Relaxed point defects in Mg3N2 (Ia-3)

Each is one defect in a periodic cell, named by the atoms that it adds and removes. Nearby atoms may have rearranged, and its site needn't be the most stable one. Unless it was free, the lattice is the bulk crystal's, which may come from another functional.

V in place of one Mg atom (Mg47N32V, atomic moments summing to 2.4 μB), relaxed in HSE06:
80
Lattice="0 0 -9.9319 0 9.9319 0 9.9319 0 0" pbc="T T T"
N 2.492 7.746 -9.927
N 4.975 9.927 -9.928
Mg 3.591 1.312 -8.968
Mg 6.345 3.654 -8.968
Mg 1.384 6.274 -8.957
Mg 8.555 8.618 -8.955
Mg 8.961 1.381 -8.62
Mg 0.975 3.583 -8.621
Mg 3.652 3.995 -8.551
Mg 8.619 5.937 -8.559
Mg 5.938 6.347 -8.62
Mg 4.001 8.554 -8.615
Mg 1.319 8.954 -8.56
Mg 6.285 0.973 -8.548
N 4.961 2.481 -7.758
N 0.003 7.454 -7.756
N 2.789 0.005 -7.452
N 7.137 4.973 -7.458
N 7.765 0.008 -7.438
N 2.174 4.957 -7.444
N 9.928 2.49 -7.169
N 4.967 7.453 -7.143
Mg 1.307 0.986 -6.401
Mg 8.603 4.006 -6.362
Mg 4.003 1.372 -6.278
Mg 5.927 3.593 -6.286
Mg 3.647 5.937 -6.346
Mg 0.97 6.349 -6.283
Mg 8.962 8.557 -6.277
Mg 6.285 8.97 -6.341
Mg 8.582 1.352 -5.909
Mg 1.326 3.642 -5.906
Mg 6.344 6.287 -5.94
Mg 3.585 8.617 -5.938
N 2.471 2.158 -4.951
N 7.417 2.799 -4.985
N 4.959 4.97 -4.968
N 9.913 5.003 -4.987
N 2.483 7.15 -4.964
N 7.452 7.767 -4.962
N 4.96 9.931 -4.963
N 0.027 0.009 -4.946
Mg 6.336 1.318 -4.003
Mg 3.596 3.654 -3.99
Mg 8.548 6.275 -3.998
Mg 1.396 8.626 -3.974
V 0.893 1.482 -3.763
Mg 8.986 3.556 -3.707
Mg 3.991 6.35 -3.654
Mg 5.934 8.553 -3.652
Mg 3.641 0.963 -3.573
Mg 6.288 3.993 -3.596
Mg 1.307 5.946 -3.592
Mg 8.62 8.946 -3.567
N 4.964 2.481 -2.788
N 0 7.451 -2.784
N 7.145 0 -2.486
N 2.782 4.963 -2.489
N 7.763 4.96 -2.49
N 2.19 9.919 -2.473
N 0.019 2.459 -2.191
N 4.974 7.444 -2.176
Mg 8.617 0.952 -1.365
Mg 1.325 3.999 -1.369
Mg 6.285 5.931 -1.386
Mg 3.662 8.949 -1.373
Mg 5.938 1.375 -1.317
Mg 3.996 3.583 -1.314
Mg 8.963 6.343 -1.317
Mg 0.978 8.543 -1.307
Mg 1.392 1.301 -0.994
Mg 8.55 3.651 -0.992
Mg 3.591 6.275 -0.972
Mg 6.353 8.615 -0.971
N 7.451 2.179 -0.008
N 2.487 2.786 -0.004
N 0.002 4.962 -0.008
N 4.967 4.965 -0.004
N 7.453 7.141 -0.004
N 0.004 9.926 -0.001

V in place of one Mg atom (Mg47N32V, charge -1, atomic moments summing to 2.9 μB), relaxed in HSE06:
80
Lattice="0 0 -9.9319 0 9.9319 0 9.9319 0 0" pbc="T T T"
N 2.497 2.793 -9.927
N 0.003 4.975 -9.93
N 2.495 7.742 -9.926
N 0.004 9.922 -9.921
N 4.98 9.923 -9.93
Mg 3.594 1.31 -8.97
Mg 6.341 3.648 -8.969
Mg 1.382 6.278 -8.957
Mg 8.557 8.616 -8.961
Mg 6.287 0.971 -8.554
Mg 8.96 1.377 -8.619
Mg 0.974 3.584 -8.616
Mg 8.621 5.936 -8.556
Mg 5.938 6.345 -8.622
Mg 4.002 8.551 -8.62
Mg 1.316 8.955 -8.551
Mg 3.65 3.991 -8.548
N 4.969 2.483 -7.769
N -0.001 7.438 -7.772
N 7.136 4.97 -7.46
N 2.806 9.929 -7.465
N 7.753 0 -7.45
N 2.175 4.961 -7.443
N 9.925 2.493 -7.173
N 4.968 7.446 -7.148
Mg 1.329 0.971 -6.356
Mg 8.601 3.995 -6.354
Mg 4.013 1.371 -6.291
Mg 5.92 3.59 -6.287
Mg 3.644 5.936 -6.341
Mg 0.968 6.352 -6.282
Mg 8.966 8.543 -6.294
Mg 6.287 8.966 -6.342
Mg 8.612 1.338 -5.892
Mg 1.323 3.622 -5.893
Mg 6.344 6.284 -5.94
Mg 3.587 8.618 -5.942
N 0.044 9.86 -5.05
N 2.518 2.163 -5.012
N 7.402 2.796 -4.99
N 4.962 4.974 -4.969
N 9.905 5.014 -4.988
N 2.491 7.149 -4.962
N 7.444 7.761 -4.966
N 4.959 9.922 -4.967
Mg 6.319 1.317 -4.008
Mg 3.585 3.646 -4.005
Mg 8.548 6.293 -3.994
Mg 1.396 8.649 -3.991
V 0.807 1.482 -3.66
Mg 8.99 3.557 -3.688
Mg 3.994 6.348 -3.653
Mg 5.946 8.553 -3.653
Mg 3.595 0.977 -3.596
Mg 6.285 3.992 -3.598
Mg 1.307 5.953 -3.592
Mg 8.656 8.997 -3.596
N 4.958 2.484 -2.789
N 0 7.452 -2.783
N 7.135 0 -2.49
N 2.786 4.97 -2.486
N 7.757 4.964 -2.485
N 2.203 9.911 -2.452
N 4.979 7.439 -2.176
N 0.002 2.512 -2.091
Mg 8.633 0.955 -1.384
Mg 1.321 4.005 -1.364
Mg 6.283 5.931 -1.385
Mg 3.667 8.953 -1.379
Mg 5.938 1.374 -1.323
Mg 3.994 3.583 -1.318
Mg 8.968 6.349 -1.315
Mg 0.977 8.563 -1.319
Mg 1.392 1.31 -0.982
Mg 8.553 3.655 -0.967
Mg 3.592 6.278 -0.972
Mg 6.355 8.616 -0.976
N 7.441 2.177 -0.007
N 4.966 4.965 -0.003
N 7.449 7.14 -0.004

Rh in place of one Mg atom (Mg47N32Rh, charge +1, atomic moments summing to 1.7 μB), relaxed in r2SCAN:
80
Lattice="0 0 -9.9319 0 9.9319 0 9.9319 0 0" pbc="T T T"
N 2.493 7.747 -9.93
N 4.978 9.929 -9.929
Mg 3.589 1.311 -8.973
Mg 6.344 3.654 -8.958
Mg 1.385 6.274 -8.952
Mg 8.561 8.617 -8.964
Mg 6.289 0.968 -8.556
Mg 8.967 1.381 -8.624
Mg 0.975 3.581 -8.622
Mg 8.619 5.94 -8.559
Mg 5.941 6.346 -8.62
Mg 4.006 8.55 -8.614
Mg 1.323 8.952 -8.563
Mg 3.652 3.992 -8.55
N 4.963 2.474 -7.751
N 0.007 7.454 -7.755
N 2.792 0.001 -7.453
N 7.14 4.972 -7.454
N 7.768 0.003 -7.44
N 2.174 4.955 -7.441
N 9.926 2.491 -7.154
N 4.97 7.45 -7.14
Mg 1.309 0.993 -6.426
Mg 8.602 4.008 -6.36
Mg 4.027 1.328 -6.301
Mg 5.931 3.592 -6.282
Mg 3.65 5.934 -6.343
Mg 0.976 6.354 -6.277
Mg 8.947 8.539 -6.299
Mg 6.28 8.964 -6.343
Mg 8.55 1.347 -5.944
Mg 1.327 3.667 -5.933
Mg 6.345 6.284 -5.941
Mg 3.585 8.604 -5.94
N 0.046 0.024 -4.97
N 2.443 2.153 -4.966
N 7.434 2.791 -4.973
N 4.956 4.96 -4.965
N 9.921 4.983 -4.974
N 2.479 7.153 -4.961
N 7.467 7.775 -4.968
N 4.952 9.93 -4.962
Mg 6.329 1.316 -3.999
Mg 3.588 3.668 -3.969
Mg 8.553 6.281 -3.997
Mg 1.404 8.635 -3.969
Rh 0.857 1.51 -3.763
Mg 8.961 3.586 -3.693
Mg 3.991 6.353 -3.653
Mg 5.937 8.556 -3.653
Mg 3.622 0.963 -3.573
Mg 6.277 3.99 -3.59
Mg 1.311 5.952 -3.589
Mg 8.62 8.946 -3.554
N 4.945 2.476 -2.796
N 0 7.458 -2.791
N 7.148 0.005 -2.489
N 2.783 4.966 -2.485
N 7.761 4.96 -2.49
N 2.208 9.883 -2.455
N 0.021 2.482 -2.179
N 4.977 7.445 -2.18
Mg 8.609 0.935 -1.353
Mg 6.283 5.935 -1.383
Mg 3.684 8.936 -1.359
Mg 5.934 1.375 -1.324
Mg 4 3.582 -1.308
Mg 1.341 4.023 -1.347
Mg 8.96 6.351 -1.318
Mg 0.972 8.532 -1.3
Mg 1.403 1.298 -1.011
Mg 8.53 3.678 -0.973
Mg 3.597 6.272 -0.971
Mg 6.359 8.613 -0.974
N 0.009 0.001 -0.007
N 7.459 2.181 -0.014
N 2.482 2.784 -0.008
N 0.001 4.96 -0.009
N 4.97 4.959 -0.002
N 7.457 7.142 -0.004

Rh in place of one Mg atom (Mg47N32Rh, charge +3), loosely relaxed in r2SCAN:
80
Lattice="0 0 -9.9319 0 9.9319 0 9.9319 0 0" pbc="T T T"
Mg 3.599 1.33 -8.967
Mg 6.34 3.661 -8.954
Mg 1.388 6.279 -8.968
Mg 8.553 8.615 -8.971
Mg 6.293 0.961 -8.556
Mg 8.978 1.39 -8.616
Mg 0.972 3.585 -8.615
Mg 3.654 4.007 -8.55
Mg 8.609 5.938 -8.562
Mg 5.939 6.356 -8.623
Mg 4.013 8.557 -8.616
Mg 1.321 8.961 -8.554
N 4.97 2.476 -7.758
N 0.012 7.456 -7.771
N 7.135 4.974 -7.458
N 2.791 0.014 -7.44
N 7.789 0.003 -7.43
N 2.169 4.956 -7.448
N 0.006 2.486 -7.126
N 4.964 7.458 -7.137
Mg 1.306 1.006 -6.451
Mg 8.6 4.02 -6.369
Mg 3.655 5.93 -6.354
Mg 6.273 8.965 -6.351
Mg 4.079 1.302 -6.324
Mg 5.934 3.594 -6.28
Mg 0.974 6.35 -6.29
Mg 8.9 8.481 -6.327
Mg 8.509 1.364 -5.966
Mg 1.331 3.697 -5.942
Mg 6.343 6.283 -5.944
Mg 3.58 8.597 -5.938
N 4.96 0.001 -4.962
N 7.448 2.8 -4.967
N 4.956 4.959 -4.967
N 9.925 4.969 -4.97
N 2.474 7.135 -4.972
N 7.467 7.781 -4.966
N 0.056 0.09 -4.857
N 2.397 2.141 -4.869
Mg 6.368 1.318 -3.996
Mg 8.555 6.278 -4.01
Mg 1.383 8.541 -3.99
Mg 3.608 3.69 -3.948
Rh 0.988 1.383 -3.68
Mg 8.934 3.611 -3.709
Mg 3.992 6.358 -3.664
Mg 5.928 8.555 -3.655
Mg 3.731 0.97 -3.574
Mg 6.275 3.996 -3.589
Mg 1.315 5.914 -3.591
Mg 8.582 8.913 -3.521
N 4.958 2.483 -2.801
N 0.004 7.453 -2.803
N 2.119 0.051 -2.56
N 7.135 0.006 -2.484
N 7.775 4.945 -2.488
N 2.797 4.967 -2.485
N 0.086 2.378 -2.317
N 4.951 7.465 -2.185
Mg 6.277 5.941 -1.386
Mg 3.683 8.947 -1.361
Mg 8.576 0.897 -1.337
Mg 5.929 1.388 -1.322
Mg 4.018 3.588 -1.301
Mg 1.377 4.055 -1.335
Mg 8.958 6.347 -1.331
Mg 0.911 8.511 -1.284
Mg 3.593 6.282 -0.977
Mg 6.348 8.612 -0.977
Mg 1.403 1.295 -0.901
Mg 8.461 3.723 -0.922
N 0.007 0.012 -0.012
N 4.962 0.011 -0.009
N 7.474 2.171 -0.014
N 2.474 2.791 -0.01
N 9.93 4.942 -0.026
N 4.968 4.968 -0.003
N 7.462 7.142 -0.019
N 2.475 7.792 -0.034

Rh in place of one Mg atom (Mg47N32Rh, charge -1), relaxed in r2SCAN:
80
Lattice="0 0 -9.9319 0 9.9319 0 9.9319 0 0" pbc="T T T"
N 0.002 0 -9.888
N 7.433 2.167 -9.925
N 2.491 2.793 -9.926
N 4.967 4.97 -9.929
N 9.926 4.979 -9.905
N 7.44 7.141 -9.93
Mg 3.58 1.308 -8.96
Mg 6.339 3.642 -8.957
Mg 1.37 6.296 -8.956
Mg 8.553 8.615 -8.957
Mg 6.281 0.965 -8.565
Mg 8.964 1.373 -8.609
Mg 0.972 3.587 -8.605
Mg 5.94 6.339 -8.615
Mg 3.981 8.553 -8.622
Mg 3.656 3.991 -8.544
Mg 8.62 5.935 -8.543
Mg 1.302 8.981 -8.516
N 4.995 2.482 -7.783
N 9.922 7.431 -7.76
N 2.183 4.985 -7.463
N 7.15 4.958 -7.442
N 2.806 9.927 -7.446
N 7.737 9.913 -7.449
N 4.964 7.439 -7.153
N 0.003 2.481 -7.132
Mg 4.053 1.37 -6.32
Mg 5.937 3.58 -6.273
Mg 8.628 3.972 -6.338
Mg 3.661 5.931 -6.341
Mg 0.979 6.347 -6.281
Mg 8.93 8.49 -6.289
Mg 6.267 8.955 -6.334
Mg 1.379 1.005 -6.219
Mg 8.594 1.276 -5.935
Mg 1.398 3.655 -5.928
Mg 6.349 6.277 -5.934
Mg 3.582 8.615 -5.943
N 2.667 2.29 -5.139
N 0.037 9.767 -5.099
N 5.004 4.982 -4.955
N 9.93 4.979 -4.973
N 2.499 7.12 -4.963
N 7.431 7.746 -4.953
N 4.946 9.914 -4.966
N 7.47 2.753 -4.946
Mg 6.289 1.296 -3.982
Mg 3.62 3.678 -4.018
Mg 8.552 6.286 -3.98
Mg 1.366 8.581 -4.014
Mg 3.477 1.053 -3.667
Mg 9.029 3.596 -3.646
Mg 6.306 3.974 -3.573
Mg 1.317 5.924 -3.582
Mg 4.002 6.347 -3.647
Mg 5.928 8.553 -3.647
Mg 8.647 8.987 -3.55
Rh 0.451 1.086 -3.378
N 4.948 2.488 -2.782
N 0 7.402 -2.776
N 2.797 4.974 -2.475
N 7.757 4.957 -2.467
N 2.14 9.893 -2.509
N 7.081 9.916 -2.471
N 4.956 7.447 -2.17
N 9.919 2.59 -2.037
Mg 8.626 0.935 -1.392
Mg 6.275 5.936 -1.38
Mg 3.633 8.968 -1.399
Mg 5.92 1.371 -1.318
Mg 3.992 3.592 -1.319
Mg 1.324 4.033 -1.343
Mg 8.96 6.331 -1.303
Mg 0.92 8.582 -1.325
Mg 1.369 1.33 -0.972
Mg 3.584 6.289 -0.969
Mg 6.325 8.615 -0.969
Mg 8.543 3.651 -0.931
N 2.471 7.764 -0.009
N 4.946 9.927 -0.006

Rh in place of one Mg atom (Mg47N32Rh, charge -3), loosely relaxed in r2SCAN:
80
Lattice="0 0 -9.9319 0 9.9319 0 9.9319 0 0" pbc="T T T"
N 7.438 2.18 -9.931
N 0.005 4.989 -9.9
N 4.973 4.969 -9.92
N 7.453 7.135 -9.922
N 2.516 7.724 -9.885
N 0.022 9.921 -9.917
N 4.992 9.906 -9.896
Mg 3.585 1.3 -8.98
Mg 6.347 3.645 -8.966
Mg 8.576 8.621 -8.983
Mg 1.381 6.285 -8.938
Mg 6.299 0.973 -8.56
Mg 8.973 1.362 -8.616
Mg 0.979 3.574 -8.618
Mg 5.945 6.344 -8.614
Mg 4 8.552 -8.593
Mg 3.656 3.982 -8.543
Mg 8.628 5.936 -8.549
Mg 1.314 8.983 -8.514
N 4.993 2.487 -7.8
N 9.927 7.421 -7.775
N 2.83 -0.001 -7.452
N 2.188 4.98 -7.453
N 7.14 4.981 -7.459
N 7.737 9.902 -7.464
N 0.002 2.497 -7.158
N 4.972 7.438 -7.142
Mg 4.076 1.37 -6.319
Mg 5.895 3.607 -6.29
Mg 8.593 3.971 -6.342
Mg 3.651 5.938 -6.329
Mg 0.973 6.363 -6.266
Mg 8.925 8.493 -6.325
Mg 6.277 8.966 -6.33
Mg 1.398 0.998 -6.222
Mg 1.359 3.634 -5.901
Mg 6.346 6.284 -5.928
Mg 3.58 8.622 -5.927
Mg 8.676 1.312 -5.797
N 2.702 2.305 -5.153
N 0.105 9.677 -5.212
N 7.348 2.813 -5.024
N 4.985 5.013 -4.954
N 9.918 4.991 -4.983
N 2.507 7.13 -4.952
N 7.436 7.742 -4.958
N 4.954 9.909 -4.969
Mg 6.296 1.316 -3.995
Mg 3.631 3.68 -4.014
Mg 8.559 6.273 -3.967
Mg 1.408 8.658 -3.965
Mg 9.047 3.43 -3.69
Mg 3.45 1.034 -3.631
Rh 0.343 1.184 -3.612
Mg 6.317 3.997 -3.602
Mg 1.312 5.943 -3.583
Mg 4.001 6.359 -3.634
Mg 5.939 8.555 -3.634
Mg 8.676 9.049 -3.592
N 4.963 2.505 -2.771
N 0.016 7.416 -2.76
N 2.801 4.984 -2.472
N 7.745 4.974 -2.466
N 7.047 9.902 -2.458
N 2.312 9.803 -2.403
N 4.993 7.411 -2.152
N 0.018 2.623 -1.998
Mg 8.674 0.968 -1.494
Mg 6.286 5.928 -1.373
Mg 5.935 1.358 -1.315
Mg 4.001 3.591 -1.314
Mg 1.325 4.029 -1.348
Mg 8.975 6.339 -1.303
Mg 1.004 8.578 -1.315
Mg 3.722 8.923 -1.342
Mg 1.411 1.329 -1.132
Mg 8.56 3.656 -0.966
Mg 3.597 6.271 -0.954
Mg 6.365 8.609 -0.961
N 2.516 2.796 -0.002

Rh in place of one Mg atom (Mg47N32Rh, charge -2, atomic moments summing to 0.8 μB), loosely relaxed in r2SCAN:
80
Lattice="0 0 -9.9319 0 9.9319 0 9.9319 0 0" pbc="T T T"
N 7.423 2.172 -9.923
N 2.497 2.794 -9.924
N 4.964 4.968 -9.92
N 9.923 4.986 -9.895
N 7.436 7.137 -9.922
N 2.483 7.743 -9.912
N 0.002 9.927 -9.899
N 4.958 9.915 -9.916
Mg 3.571 1.302 -8.966
Mg 6.333 3.641 -8.954
Mg 8.556 8.617 -8.969
Mg 1.366 6.29 -8.942
Mg 6.279 0.967 -8.56
Mg 8.959 1.368 -8.613
Mg 0.967 3.578 -8.607
Mg 5.935 6.338 -8.61
Mg 3.98 8.549 -8.608
Mg 3.648 3.983 -8.539
Mg 8.616 5.934 -8.54
Mg 1.298 8.98 -8.514
N 4.985 2.481 -7.783
N 9.915 7.423 -7.763
N 2.178 4.979 -7.452
N 7.725 9.906 -7.455
N 7.14 4.964 -7.443
N 2.809 9.925 -7.445
N 9.928 2.485 -7.138
N 4.958 7.434 -7.146
Mg 4.054 1.365 -6.316
Mg 5.916 3.583 -6.273
Mg 8.607 3.966 -6.331
Mg 3.648 5.93 -6.33
Mg 0.969 6.353 -6.268
Mg 8.912 8.485 -6.307
Mg 6.261 8.957 -6.331
Mg 1.378 0.996 -6.214
Mg 8.625 1.278 -5.881
Mg 1.375 3.641 -5.911
Mg 6.338 6.275 -5.928
Mg 3.573 8.615 -5.934
N 0.049 9.714 -5.164
N 2.678 2.292 -5.141
N 7.412 2.77 -4.975
N 4.989 4.99 -4.951
N 9.92 4.98 -4.971
N 2.496 7.124 -4.953
N 7.422 7.739 -4.953
N 4.942 9.909 -4.966
Mg 6.278 1.301 -3.984
Mg 3.617 3.676 -4.011
Mg 8.547 6.277 -3.968
Mg 1.376 8.622 -3.99
Mg 9.045 3.515 -3.651
Mg 3.459 1.041 -3.644
Mg 6.307 3.98 -3.581
Mg 1.307 5.935 -3.576
Mg 3.994 6.348 -3.637
Mg 5.925 8.55 -3.638
Mg 8.654 9.014 -3.566
Rh 0.38 1.139 -3.492
N 4.947 2.495 -2.773
N -0.001 7.409 -2.765
N 2.791 4.976 -2.468
N 7.743 4.967 -2.464
N 2.22 9.855 -2.454
N 7.056 9.908 -2.464
N 4.965 7.428 -2.158
N 9.919 2.616 -1.993
Mg 8.641 0.956 -1.437
Mg 6.272 5.932 -1.375
Mg 3.663 8.948 -1.375
Mg 5.918 1.363 -1.313
Mg 3.988 3.59 -1.312
Mg 1.313 4.031 -1.338
Mg 8.96 6.336 -1.298
Mg 0.953 8.586 -1.321
Mg 1.377 1.338 -1.053
Mg 3.583 6.279 -0.958
Mg 6.333 8.611 -0.963
Mg 8.539 3.657 -0.941

Rh in place of one Mg atom (Mg47N32Rh, atomic moments summing to 0.9 μB), relaxed in r2SCAN:
80
Lattice="0 0 -9.9319 0 9.9319 0 9.9319 0 0" pbc="T T T"
N 7.463 7.136 -9.929
N 2.519 7.707 -9.883
N 5.003 9.911 -9.908
Mg 3.585 1.298 -8.984
Mg 6.343 3.648 -8.963
Mg 8.57 8.617 -8.961
Mg 1.39 6.261 -8.937
Mg 6.293 0.968 -8.551
Mg 8.969 1.376 -8.632
Mg 0.976 3.571 -8.631
Mg 8.621 5.94 -8.559
Mg 5.939 6.344 -8.619
Mg 4.012 8.543 -8.594
Mg 1.33 8.944 -8.562
Mg 3.647 3.981 -8.549
N 4.959 2.472 -7.756
N 0.003 7.454 -7.753
N 2.792 0 -7.453
N 7.13 4.977 -7.461
N 7.769 0.008 -7.44
N 2.171 4.947 -7.434
N 9.911 2.503 -7.184
N 4.974 7.447 -7.13
Mg 1.304 1.002 -6.427
Mg 8.589 4.016 -6.37
Mg 4.009 1.341 -6.291
Mg 5.917 3.597 -6.287
Mg 3.642 5.935 -6.339
Mg 0.971 6.363 -6.273
Mg 8.957 8.563 -6.293
Mg 6.284 8.972 -6.338
Mg 8.579 1.373 -5.917
Mg 1.286 3.651 -5.911
Mg 6.343 6.289 -5.937
Mg 3.584 8.61 -5.931
N 0.042 0.027 -4.987
N 2.445 2.16 -4.99
N 7.397 2.803 -4.991
N 4.949 4.967 -4.966
N 9.899 5.023 -4.993
N 2.477 7.163 -4.957
N 7.464 7.782 -4.966
N 4.944 9.929 -4.963
Mg 6.301 1.322 -4.009
Mg 3.577 3.66 -3.98
Mg 8.547 6.291 -3.992
Mg 1.426 8.696 -3.934
Rh 0.761 1.626 -3.834
Mg 8.973 3.572 -3.727
Mg 6.275 3.993 -3.596
Mg 1.303 5.977 -3.593
Mg 3.988 6.356 -3.646
Mg 5.937 8.56 -3.648
Mg 8.634 8.963 -3.561
Mg 3.558 0.947 -3.547
N 4.938 2.477 -2.794
N 9.929 7.468 -2.782
N 7.147 0.009 -2.492
N 2.776 4.97 -2.488
N 7.759 4.964 -2.495
N 2.298 9.784 -2.382
N 0 2.496 -2.166
N 5.006 7.42 -2.171
Mg 8.626 0.939 -1.361
Mg 1.33 4.011 -1.359
Mg 6.29 5.926 -1.38
Mg 5.934 1.366 -1.324
Mg 3.996 3.576 -1.312
Mg 8.967 6.355 -1.316
Mg 1.031 8.514 -1.293
Mg 3.725 8.896 -1.327
Mg 1.432 1.268 -1.098
Mg 8.532 3.674 -0.991
Mg 3.601 6.254 -0.961
Mg 6.383 8.608 -0.971
N 7.456 2.181 -0.019
N 2.484 2.777 -0.022
N 4.972 4.95 0
N 0.002 4.961 -0.009
N 0.016 9.921 -0.011

Rh in place of one Mg atom (Mg47N32Rh, charge +2, atomic moments summing to 0.8 μB), loosely relaxed in r2SCAN:
80
Lattice="0 0 -9.9319 0 9.9319 0 9.9319 0 0" pbc="T T T"
N 0 0.009 -9.93
Mg 3.598 1.327 -8.967
Mg 6.345 3.661 -8.964
Mg 1.388 6.282 -8.966
Mg 8.551 8.618 -8.965
Mg 6.288 0.965 -8.555
Mg 8.966 1.388 -8.614
Mg 0.973 3.591 -8.611
Mg 8.61 5.935 -8.559
Mg 5.938 6.352 -8.621
Mg 4.007 8.559 -8.618
Mg 1.316 8.96 -8.55
Mg 3.652 4.005 -8.548
N 4.97 2.48 -7.759
N 0.006 7.45 -7.77
N 2.795 0.008 -7.455
N 7.133 4.97 -7.454
N 7.773 0.003 -7.435
N 2.172 4.965 -7.442
N 9.928 2.494 -7.14
N 4.965 7.456 -7.141
Mg 1.308 0.997 -6.437
Mg 8.605 4.017 -6.364
Mg 4.044 1.324 -6.317
Mg 5.931 3.589 -6.279
Mg 3.655 5.936 -6.349
Mg 0.97 6.353 -6.283
Mg 8.934 8.516 -6.314
Mg 6.273 8.968 -6.349
Mg 8.531 1.352 -5.96
Mg 1.335 3.679 -5.945
Mg 6.345 6.287 -5.945
Mg 3.579 8.604 -5.944
N 0.061 0.049 -4.96
N 4.948 0.003 -4.961
N 2.42 2.13 -4.953
N 7.451 2.796 -4.966
N 4.957 4.961 -4.966
N 9.929 4.968 -4.962
N 2.475 7.147 -4.965
N 7.464 7.783 -4.971
Mg 6.346 1.318 -4.002
Mg 3.589 3.677 -3.967
Mg 8.553 6.286 -4.006
Mg 1.384 8.594 -3.993
Rh 0.938 1.424 -3.673
Mg 8.945 3.603 -3.688
Mg 3.994 6.359 -3.661
Mg 5.929 8.556 -3.656
Mg 3.671 0.978 -3.582
Mg 6.276 3.994 -3.589
Mg 1.314 5.94 -3.585
Mg 8.601 8.944 -3.554
N 4.947 2.482 -2.804
N -0.001 7.466 -2.801
N 2.123 0.049 -2.494
N 7.139 0.008 -2.491
N 2.794 4.97 -2.487
N 7.771 4.953 -2.486
N 0.065 2.422 -2.214
N 4.954 7.464 -2.18
Mg 6.281 5.94 -1.38
Mg 3.668 8.962 -1.363
Mg 8.588 0.909 -1.342
Mg 5.93 1.387 -1.327
Mg 4.01 3.587 -1.305
Mg 1.367 4.044 -1.339
Mg 8.959 6.351 -1.324
Mg 0.924 8.537 -1.292
Mg 3.588 6.287 -0.974
Mg 6.349 8.616 -0.976
Mg 1.395 1.305 -0.908
Mg 8.501 3.694 -0.942
N 4.965 0.009 -0.009
N 7.464 2.173 -0.014
N 2.48 2.797 0
N 0.001 4.952 -0.019
N 4.965 4.97 -0.005
N 7.457 7.143 -0.011
N 2.475 7.785 -0.025

Rh in place of one Mg atom (Mg47N32Rh, charge +3), loosely relaxed in HSE06:
80
Lattice="0 0 -9.9319 0 9.9319 0 9.9319 0 0" pbc="T T T"
Mg 3.601 1.331 -8.963
Mg 1.385 6.281 -8.965
Mg 8.558 8.617 -8.978
Mg 6.333 3.659 -8.947
Mg 6.296 0.965 -8.56
Mg 8.972 1.388 -8.62
Mg 0.974 3.585 -8.614
Mg 8.612 5.941 -8.566
Mg 5.939 6.354 -8.622
Mg 4.006 8.559 -8.615
Mg 1.322 8.957 -8.557
Mg 3.655 4.004 -8.547
N 0.01 7.458 -7.766
N 4.97 2.474 -7.75
N 7.14 4.977 -7.459
N 2.784 0.018 -7.437
N 2.172 4.955 -7.447
N 7.786 9.93 -7.431
N 0.002 2.483 -7.134
N 4.964 7.46 -7.141
Mg 1.305 1.013 -6.449
Mg 8.6 4.02 -6.369
Mg 3.654 5.933 -6.352
Mg 4.081 1.297 -6.325
Mg 5.934 3.598 -6.279
Mg 0.976 6.35 -6.291
Mg 8.885 8.47 -6.331
Mg 6.271 8.963 -6.344
Mg 8.512 1.359 -5.968
Mg 1.326 3.696 -5.947
Mg 6.338 6.282 -5.945
Mg 3.578 8.597 -5.938
N 4.96 0.004 -4.961
N 7.447 2.795 -4.973
N 4.951 4.959 -4.965
N 9.924 4.971 -4.974
N 2.472 7.138 -4.971
N 7.467 7.774 -4.963
N 0.066 0.108 -4.832
N 2.384 2.149 -4.846
Mg 6.375 1.317 -3.994
Mg 8.557 6.273 -4.009
Mg 1.379 8.538 -3.986
Mg 3.611 3.69 -3.938
Rh 1.005 1.37 -3.684
Mg 8.93 3.614 -3.713
Mg 3.988 6.357 -3.66
Mg 5.932 8.559 -3.657
Mg 3.739 0.974 -3.573
Mg 6.275 3.993 -3.595
Mg 1.311 5.912 -3.592
Mg 8.586 8.912 -3.522
N 4.965 2.482 -2.794
N 0.001 7.451 -2.797
N 2.116 0.061 -2.573
N 7.142 0.003 -2.483
N 7.771 4.943 -2.488
N 2.79 4.968 -2.481
N 0.105 2.363 -2.356
N 4.953 7.469 -2.191
Mg 6.273 5.943 -1.387
Mg 3.683 8.944 -1.359
Mg 8.581 0.905 -1.339
Mg 5.934 1.383 -1.32
Mg 4.018 3.588 -1.3
Mg 1.375 4.048 -1.334
Mg 8.957 6.343 -1.329
Mg 0.912 8.514 -1.286
Mg 3.597 6.284 -0.981
Mg 6.347 8.616 -0.978
Mg 1.403 1.297 -0.905
Mg 8.458 3.73 -0.921
N 0.012 0.015 -0.013
N 4.959 0.011 -0.007
N 7.475 2.181 -0.016
N 2.475 2.788 -0.007
N 0 4.938 -0.027
N 4.967 4.968 -0.002
N 7.46 7.145 -0.02
N 2.474 7.788 -0.038
